Relaxed structures: amorphous Al81Hf19 oxynitride with 11% N

A learned potential made each cell by melting and quenching, and DFT then relaxed it at 0 K.

A cell of the glass, with its volume free (Al33Hf8N7O55), relaxed in r2SCAN+rVV10:
103
Lattice="10.4631 0 0 0 10.4631 0 0 0 10.4631" pbc="T T T"
Al 0.137 4.409 0.162
O 1.731 3.655 0.309
Al 9.432 2.038 0.424
O 8.925 8.969 0.535
Al 4.36 0.635 0.787
O 7.943 1.274 0.832
O 0.38 0.974 0.856
Al 6.223 4.5 1.005
O 5.857 6.247 1.014
Al 1.862 2.088 1.068
Al 2.431 8.373 1.105
O 4.563 4.214 1.445
O 10.362 5.643 1.404
O 0.78 9.049 1.381
O 9.923 3.24 1.572
O 2.703 6.66 1.7
Hf 9.525 7.433 1.765
O 6.535 9.576 1.819
N 3.67 9.661 1.768
O 5.214 1.768 1.94
Al 6.945 1.961 2.075
O 7.315 3.692 2.124
Al 4.347 6.021 2.066
Al 0.189 0.021 2.496
N 2.607 2.047 2.787
Al 4.195 3.207 2.886
Hf 9.166 4.585 2.897
O 8.297 6.376 2.88
Al 5.156 8.972 2.97
Al 1.863 5.903 3.222
O 0.547 7.137 3.242
N 9.418 9.329 3.241
Al 7.698 9.7 3.18
Al 3.076 0.216 3.264
O 4.671 7.288 3.314
O 7.409 1.048 3.534
O 3.57 4.915 3.509
O 0.797 4.414 3.603
O 10.343 1.576 3.707
O 1.512 9.973 3.702
Al 1.276 2.725 3.878
Al 0.412 8.623 4.13
O 6.655 8.739 4.158
O 5.459 2.979 4.278
N 4.602 10.43 4.278
Al 5.848 1.281 4.609
N 8.487 3.863 4.798
O 6.043 5.684 4.781
O 2.494 6.714 4.772
Al 4.233 6.166 4.923
Hf 8.901 1.659 5.179
Al 6.612 4.104 5.229
Al 6.671 7.317 5.181
O 1.852 2.568 5.553
O 0.192 8.015 5.741
O 7.023 1.327 5.921
Al 1.36 6.744 6.064
O 5.088 7.609 6.075
Al 9.601 4.352 6.256
O 0.794 5.047 6.285
O 7.965 7.478 6.297
Hf 4.493 9.707 6.289
O 9.07 10.306 6.304
O 3.782 4.903 6.4
O 2.477 9.665 6.414
Al 2.251 4.015 6.578
Al 9.253 8.544 6.672
O 9.417 2.657 6.869
O 6.382 4.037 6.989
Hf 2.216 1.167 7.119
N 4.194 1.104 7.152
O 6.407 9.584 7.308
Al 7.69 0.345 7.424
O 2.1 7.145 7.529
O 8.882 5.201 7.631
Al 4.863 4.796 7.913
O 2.153 3.024 8.05
Al 5.699 7.985 7.981
Al 2.42 8.826 8.142
O 4.155 8.798 8.208
O 9.863 8.061 8.297
O 7.028 1.721 8.4
Hf 7.852 3.549 8.395
O 5.779 6.252 8.407
Al 5.246 1.598 8.548
O 1.369 10.421 8.538
Al 9.507 6.396 8.792
O 4.741 3.244 8.92
O 8.742 10.416 8.947
O 3.342 5.216 9.127
Al 2.079 6.423 9.153
O 0.526 5.59 9.31
O 9.525 3.225 9.61
Al 3.075 3.464 9.565
O 6.562 8.222 9.562
N 1.895 8.136 9.823
Hf 0.112 9.418 9.807
O 5.459 0.45 9.921
O 6.938 4.461 9.896
Al 6.749 6.485 9.936
O 8.514 6.492 10.217
Hf 7.261 9.906 10.306
O 3.159 1.673 10.429

A cell of the glass, with its volume free (Al32Hf7N6O53), relaxed in r2SCAN+rVV10:
98
Lattice="10.2755 0 0 0 10.2755 0 0 0 10.2755" pbc="T T T"
Al 9.494 4.369 0.048
Al 3.052 0.792 0.107
O 3.482 4.96 0.067
Hf 8.514 7.193 0.344
O 9.443 0.78 0.421
O 6.907 1.095 0.715
O 2.356 7.618 0.705
O 1.558 0.12 0.781
O 6.873 8.728 0.774
Al 0.898 8.697 1.006
O 10.248 3.205 1.236
O 4.24 0.238 1.335
Al 5.605 7.454 1.269
Al 8.151 10.048 1.285
O 6.925 6.283 1.419
Al 0.521 1.5 1.531
Al 3.131 3.715 1.477
O 9.302 5.516 1.53
N 9.397 8.575 1.612
O 4.728 3.01 1.736
O 2.176 5.18 2.275
Al 2.566 6.928 2.341
Hf 5.823 1.499 2.393
O 2.042 2.571 2.413
N 4.301 7.569 2.65
O 1.357 8.193 2.843
Al 3.997 9.476 2.785
O 7.77 0.409 2.902
Al 7.708 5.628 2.924
Hf 0.265 4.369 2.962
O 0.207 1.038 3.199
Al 9.722 7.79 3.268
O 6.098 5.344 3.729
O 2.682 10.191 3.691
O 5.265 10.231 3.761
N 8.539 4.171 3.937
O 0.272 6.235 3.912
O 8.168 7.102 3.883
Al 9.076 0.415 4.017
O 6.153 2.602 4.048
Al 4.884 6.529 4.201
Hf 2.047 1.823 4.325
O 9.855 9.133 4.487
Al 1.385 9.305 4.503
O 0.695 3.311 4.693
Al 6.84 4.187 4.851
O 5.752 7.789 5.022
O 3.532 2.682 5.207
O 3.74 5.663 5.171
Al 9.333 3.23 5.342
O 8.87 1.487 5.448
O 1.847 7.865 5.444
Al 5.595 9.513 5.403
Al 5.184 2.292 5.479
Al 0.59 6.617 5.588
O 1.488 0.449 5.826
Hf 7.602 7.338 5.928
O 7.379 9.501 5.931
O 5.333 0.818 6.34
O 7.166 5.463 6.26
O 6.315 3.28 6.365
O 1.185 5.255 6.514
Al 2.95 5.079 6.588
O 4.092 9.071 6.595
Al 8.345 0.405 6.75
N 9.575 7.042 6.852
Al 2.738 8.059 6.938
O 9.119 3.888 6.97
Al 4.401 0.148 7.648
Al 1.265 0.307 7.6
O 6.309 7.667 7.642
O 9.759 10.079 7.623
Al 9.939 5.328 7.714
O 3.126 3.753 7.831
N 3.25 6.544 7.826
Hf 7.227 4.071 7.997
O 1.509 8.809 7.953
O 7.809 1.285 8.168
Al 9.934 8.342 8.165
Al 5.019 6.695 8.299
O 0.66 1.864 8.441
O 2.979 0.58 8.553
O 5.573 5.092 8.589
Al 1.739 3.209 8.843
O 5.618 10.147 8.881
O 5.613 2.714 8.955
O 8.278 8.512 9.049
O 8.546 5.575 9.097
Al 9.289 1.63 9.163
Al 4.362 3.897 9.171
N 0.736 4.717 9.214
Al 6.478 8.632 9.168
Al 6.488 1.325 9.351
O 8.443 3.158 9.547
Hf 2.098 6.27 9.534
O 0.247 7.515 9.729
O 5.115 7.539 9.85
O 2.805 2.587 10.187

A cell of the glass, with its volume free (Al33Hf8N7O55), relaxed in r2SCAN+rVV10:
103
Lattice="10.5794 0 0 0 10.5794 0 0 0 10.5794" pbc="T T T"
N 1.041 7.921 0.138
O 2.905 3.428 0.182
N 9.029 6.492 0.197
O 4.588 0.826 0.276
O 6.68 10.114 0.3
Al 3.08 1.662 0.403
Al 0.212 0.658 0.503
O 3.707 6.005 0.549
O 3.453 8.953 0.492
O 1.916 0.341 0.716
Al 10.528 3.705 0.703
O 8.732 3.863 0.805
O 9.263 10.449 0.889
Al 2.787 4.691 1.326
Al 5.89 0.683 1.4
Al 3.304 7.536 1.392
O 0.255 2.144 1.494
O 1.021 4.915 1.484
Al 7.994 6.62 1.707
Hf 0.326 6.969 1.802
O 6.715 2.124 1.946
O 6.747 5.276 1.972
Al 7.618 3.628 2.148
O 7.45 8.219 2.16
O 4.825 7.545 2.336
Al 8.749 9.522 2.317
O 2.995 2.081 2.384
O 3.982 4.525 2.635
Al 5.221 5.803 2.78
O 2.241 7.078 2.779
O 9.196 6.045 2.864
Al 1.316 1.76 2.958
N 10.087 8.482 2.952
O 5.718 10.518 3.005
O 8.32 0.23 3.423
Al 3.968 2.981 3.524
O 1.177 0.182 3.699
Al 6.985 1.529 3.771
O 8.112 3.163 3.768
Hf 5.853 8.662 3.774
Al 8.928 7.197 4.214
O 5.521 2.552 4.25
Al 0.538 9.168 4.306
N 0.863 2.675 4.465
N 5.176 6.335 4.494
O 7.68 8.478 4.67
Hf 3.215 7.135 4.77
O 7.96 5.738 5.132
Al 8.365 10.13 5.116
O 3.416 3.364 5.175
Al 8.647 4.07 5.175
O 1.973 8.656 5.201
O 10.283 7.419 5.27
O 7.131 0.835 5.442
Al 0.776 1.077 5.371
O 4.652 8.736 5.41
Al 1.72 3.862 5.486
O 10.151 10.241 5.457
O 2.157 5.613 5.577
Al 6.316 5.889 5.806
Al 4.942 2.919 5.93
O 10.165 4.662 6.008
O 1.953 0.314 6.55
O 8.177 3.185 6.638
O 5.828 4.34 6.633
Al 10.091 6.373 6.604
O 4.686 1.412 6.813
O 8.278 9.685 6.852
O 10.422 1.651 6.967
O 6.308 7.166 7.002
O 3.214 7.356 7.008
Al 2.156 9.053 6.976
O 1.654 3.776 7.311
Al 4.869 8.212 7.308
Hf 6.752 0.8 7.443
Al 2.321 5.775 7.398
Al 3.244 0.811 7.686
Hf 10.098 3.443 7.7
O 8.829 6.955 7.656
Al 7.58 8.275 7.721
O 0.578 8.689 7.736
Hf 10.018 10.393 7.71
Al 6.975 3.824 7.992
O 0.66 6.103 7.989
N 6.044 9.55 8.053
N 3.214 9.691 8.49
O 6.333 2.345 8.566
O 3.369 5.025 8.634
O 8.578 4.311 8.716
O 8.482 0.84 8.778
O 2.806 1.839 9.015
Al 2.305 3.517 9.036
O 4.903 7.508 9.187
O 8.698 8.861 9.181
Hf 10.189 7.432 9.286
O 6.314 5.04 9.536
O 0.421 10.555 9.477
O 0.488 3.512 9.59
Al 4.684 5.825 9.584
Hf 4.925 9.483 9.794
Al 8.028 5.062 10.15
Al 1.978 9.495 10.078
Al 8.2 10.278 10.073

A cell of the glass, with its volume free (Al33Hf8N7O55), relaxed in r2SCAN+rVV10:
103
Lattice="10.4107 0 0 0 10.4107 0 0 0 10.4107" pbc="T T T"
Al 10.187 5.003 0.241
O 6.497 6.8 0.193
Hf 0.936 0.238 0.311
O 9.242 3.517 0.38
Al 6.826 0.808 0.609
O 4.097 8.301 0.658
O 3.161 2.228 0.883
O 1.311 8.023 1.165
Al 5.76 8.06 1.244
O 6.664 9.619 1.305
O 5.494 4.835 1.359
Al 3.761 5.284 1.445
N 8.932 7.968 1.457
O 9.916 0.516 1.753
O 0.28 5.382 1.886
O 7.497 1.71 2.031
Al 8.874 2.956 2.014
Al 2.867 8.341 2.055
O 2.644 4.13 2.243
O 2.188 10.228 2.208
O 3.518 6.599 2.479
Hf 8.476 9.604 2.487
Al 3.711 2.662 2.619
O 4.843 1.197 2.66
O 0.062 2.7 2.819
O 8.006 4.268 2.768
O 6.312 7.349 2.754
Hf 10.396 7.326 2.758
Al 1.014 4.185 3.005
Hf 6.398 5.273 3.083
O 4.164 8.894 3.165
Al 6.287 2.054 3.349
Hf 0.681 0.692 3.494
Al 3.729 0.14 3.609
N 5.215 3.553 3.566
N 10.081 9.199 3.736
O 2.603 1.958 3.896
O 1.821 7.551 3.89
Al 3.372 6.531 4.253
O 9.215 6.66 4.279
O 7.546 9.157 4.292
Hf 5.69 8.428 4.478
O 0.76 4.865 4.584
O 5.234 6.363 4.676
O 7.157 1.573 4.807
O 2.332 10.267 4.83
O 3.225 4.887 4.972
O 5.028 10.312 4.982
O 10.02 1.166 5.189
Al 4.588 3.751 5.257
Al 1.979 8.605 5.345
Al 9.624 5.34 5.44
O 8.627 3.946 5.592
Hf 8.987 8.356 5.55
O 3.493 7.714 5.699
Al 2.631 1.553 5.774
Al 8.612 2.251 5.935
Al 5.86 1.105 6.032
O 4.341 2.136 5.996
Al 1.835 4.733 6.12
O 5.689 4.528 6.344
O 0.501 8.825 6.265
O 6.316 8.023 6.412
O 1.836 3.024 6.491
Al 0.045 0.195 6.703
O 8.745 6.643 6.679
Hf 4.915 6.402 6.842
O 0.412 5.354 6.984
O 8.786 9.923 7.017
O 1.726 0.66 7.124
O 7.066 2.346 7.096
O 3.056 5.541 7.346
O 9.847 1.926 7.541
O 5.903 0.234 7.618
Al 6.874 4.147 7.653
Al 6.133 8.913 7.927
Al 1.339 2.158 7.999
Al 9.426 5.708 7.998
O 6.21 5.793 8.307
O 4.617 8.103 8.335
O 8.593 4.173 8.363
Al 6.434 1.714 8.673
O 2.978 2.426 8.824
Al 8.689 10.018 8.815
Al 2.415 5.776 8.929
O 1.999 7.463 9.139
O 7.503 8.702 9.071
Al 9.201 2.562 9.199
O 6.092 3.465 9.178
Al 3.39 8.535 9.478
N 10.295 9.508 9.508
N 7.989 1.159 9.588
O 0.596 1.934 9.692
O 1.232 4.565 9.67
N 9.619 6.477 9.664
O 2.777 10.178 9.753
Al 3.707 1.231 9.927
Al 5.65 5.143 9.921
O 5.397 1.054 10.043
Al 0.45 7.854 9.987
N 3.704 5.118 10.055
Al 2.661 3.547 10.166
Al 8.105 7.441 10.279

A cell of the glass, with its volume free (Al33Hf8N7O55), relaxed in r2SCAN+rVV10:
103
Lattice="10.4811 0 0 0 10.4811 0 0 0 10.4811" pbc="T T T"
O 0.427 8.802 0.275
Al 1.464 1.334 0.513
N 7.427 6.483 0.677
O 7.425 1.31 0.945
N 2.017 3.034 1.032
O 8.48 9.245 0.976
Hf 5.479 7.343 1.069
N 6.721 3.762 1.245
O 3.542 8.333 1.225
O 10.409 1.002 1.331
Al 6.796 10.068 1.347
Al 4.979 4.262 1.385
Al 0.866 4.495 1.473
O 0.797 6.326 1.525
O 2.599 0.528 1.667
Al 8.019 4.925 1.695
O 9.611 3.971 1.865
Hf 10.209 9.548 2.144
Al 6.345 2.169 2.228
Al 8.007 7.516 2.186
O 4.541 2.846 2.289
O 4.641 5.795 2.276
N 6.451 8.455 2.429
Al 2.991 9.461 2.435
O 5.73 0.528 2.57
Al 2.883 2.166 2.577
Hf 9.64 2.132 2.906
O 9.549 7.817 2.952
O 1.445 8.735 2.986
O 1.498 4.74 3.191
O 7.856 5.897 3.16
O 7.702 2.308 3.416
O 9.215 0.223 3.557
O 1.166 2.21 3.595
Hf 0.796 6.71 3.566
Al 5.567 8.495 4.036
N 3.908 9.342 4.008
Al 4.912 0.484 4.23
O 3.405 1.454 4.173
Al 4.221 5.998 4.185
O 2.664 6.904 4.473
Al 0.782 3.86 4.581
Al 7.234 5.971 4.815
O 9.729 2.922 4.938
O 10.333 5.395 4.875
N 5.663 6.899 4.901
Hf 7.722 0.873 4.968
O 5.818 1.839 5.007
O 4.242 4.437 5.027
Al 2.44 8.732 4.994
N 6.387 9.823 5.008
O 1.209 10.219 5.107
Al 1.962 1.414 5.158
O 7.212 4.338 5.534
O 0.313 7.815 5.509
Al 5.664 3.463 5.581
O 1.923 3.281 5.814
O 8.249 7.075 5.813
Al 10.439 9.442 6.108
O 8.762 9.939 6.199
Al 9.879 6.381 6.259
Al 8.839 3.563 6.406
Hf 7.116 8.644 6.501
O 7.939 2.051 6.683
Al 3.272 4.129 6.671
O 2.555 8.588 6.814
O 2.193 1.04 6.922
O 4.847 3.368 7.177
O 3.474 5.869 7.308
O 8.927 5.157 7.366
O 0.759 5.916 7.367
Al 2.09 7.005 7.501
O 5.459 8.129 7.605
O 10.331 3.155 7.738
O 6.386 10.439 7.782
Al 1.348 2.252 7.905
O 0.351 9.461 7.888
Al 2.085 10.089 7.99
Al 7.467 1.244 8.146
Al 4.906 6.559 8.054
O 2.55 3.477 8.298
O 6.155 5.375 8.413
O 8.018 8.139 8.465
Al 10.32 4.779 8.607
Al 5.455 3.765 8.758
Al 5.35 9.495 8.784
O 3.56 9.71 9.015
O 8.754 0.658 9.149
O 6.636 2.521 9.077
Hf 7.937 6.125 9.207
O 2.004 7.409 9.25
O 1.466 1.028 9.274
O 9.836 6.635 9.429
Hf 9.36 9.325 9.412
O 4.534 7.078 9.708
O 8.71 4.212 9.793
Al 2.583 3.897 9.981
O 1.081 4.9 10.011
Al 3.271 8.289 10.012
O 4.349 4.174 10.151
Al 0.726 6.992 10.404
O 5.882 9.303 10.449
Al 7.705 2.816 10.462

A cell of the glass, with its volume free (Al32Hf7N6O53), relaxed in r2SCAN+rVV10:
98
Lattice="10.3594 0 0 0 10.3594 0 0 0 10.3594" pbc="T T T"
Hf 7.469 7.304 0.004
O 7.966 3.496 0.12
Al 3.474 1.052 0.294
O 9.383 5.956 0.327
O 3.634 7.232 0.453
Al 4.292 3.507 0.678
Al 9.904 1.471 0.835
O 5.053 1.927 0.812
Al 6.834 2.222 0.783
O 1.145 8.085 0.843
O 5.857 8.498 0.791
N 0.251 3.101 1.034
N 7.979 0.786 1.097
Al 1.671 4.196 1.073
Al 9.268 4.28 1.062
O 8.87 8.279 1.139
Al 1.578 9.754 1.347
O 6.63 6.172 1.47
Al 10.184 7.063 1.604
O 1.053 5.659 1.887
O 3.169 0.251 1.974
O 3.224 3.945 1.999
Hf 4.828 7.143 2.005
Al 8.791 9.799 2.012
N 0.139 0.222 2.132
O 6.607 3.143 2.383
O 8.668 4.738 2.606
Al 6.856 4.91 2.692
O 2.789 7.565 3.098
O 5.067 5.328 3.225
Al 1.533 6.36 3.423
O 5.881 0.599 3.531
Al 4.042 0.685 3.537
O 5.202 8.387 3.489
Al 7.049 1.967 3.632
N 10.129 7.003 3.605
O 8.244 9.153 3.559
Al 3.737 4.126 3.727
Al 10.279 0.958 3.857
O 8.702 1.619 3.894
Al 6.563 9.358 3.934
Al 9.06 5.552 4.126
O 4.011 2.364 4.229
O 2.398 5.136 4.311
O 7.266 5.705 4.299
Al 9.543 8.423 4.649
Al 3.349 8.134 4.656
O 0.33 9.773 4.745
O 1.065 1.778 5.025
Al 5.645 5.84 5.049
O 6.666 2.854 5.124
N 3.407 9.976 5.051
O 9.502 4.333 5.328
O 4.265 6.864 5.374
O 4.558 4.414 5.511
O 6.533 9.262 5.643
Al 1.664 0.162 5.674
Al 4.979 2.712 5.817
O 1.992 7.417 5.924
Al 8.098 3.426 5.976
Al 2.94 5.695 6.015
Al 0.514 3.086 6.224
O 8.853 7.95 6.156
Al 4.953 9.852 6.19
O 5.233 1.136 6.65
O 1.717 4.381 6.588
O 6.372 6.198 6.631
O 9.27 2.323 6.736
Hf 7.181 7.929 7.223
O 1.283 9.886 7.313
O 7.255 3.83 7.535
Al 1.572 8.114 7.488
O 5.148 8.787 7.519
O 1.484 2.168 7.731
O 3.641 5.512 7.728
O 4.506 3.083 7.829
Hf 5.586 5.055 8.18
Al 5.277 1.526 8.38
Hf 2.519 3.882 8.392
O 10.082 4.29 8.523
Al 0.974 0.721 8.647
Hf 8.749 2.847 8.647
O 8.221 6.607 8.552
O 0.678 7.081 8.606
O 2.811 8.152 8.731
Al 9.774 5.947 8.884
O 7.475 9.055 9.027
O 6.896 1.557 9.101
O 5.848 6.912 9.061
O 4.398 0.294 9.31
N 9.65 1.007 9.338
Hf 4.652 8.539 9.421
Al 8.001 0.216 9.661
O 2.039 5.178 9.931
Al 2.058 7.034 9.964
O 2.932 2.732 10.137
O 5.269 4.482 10.062
O 1.879 0.271 10.152
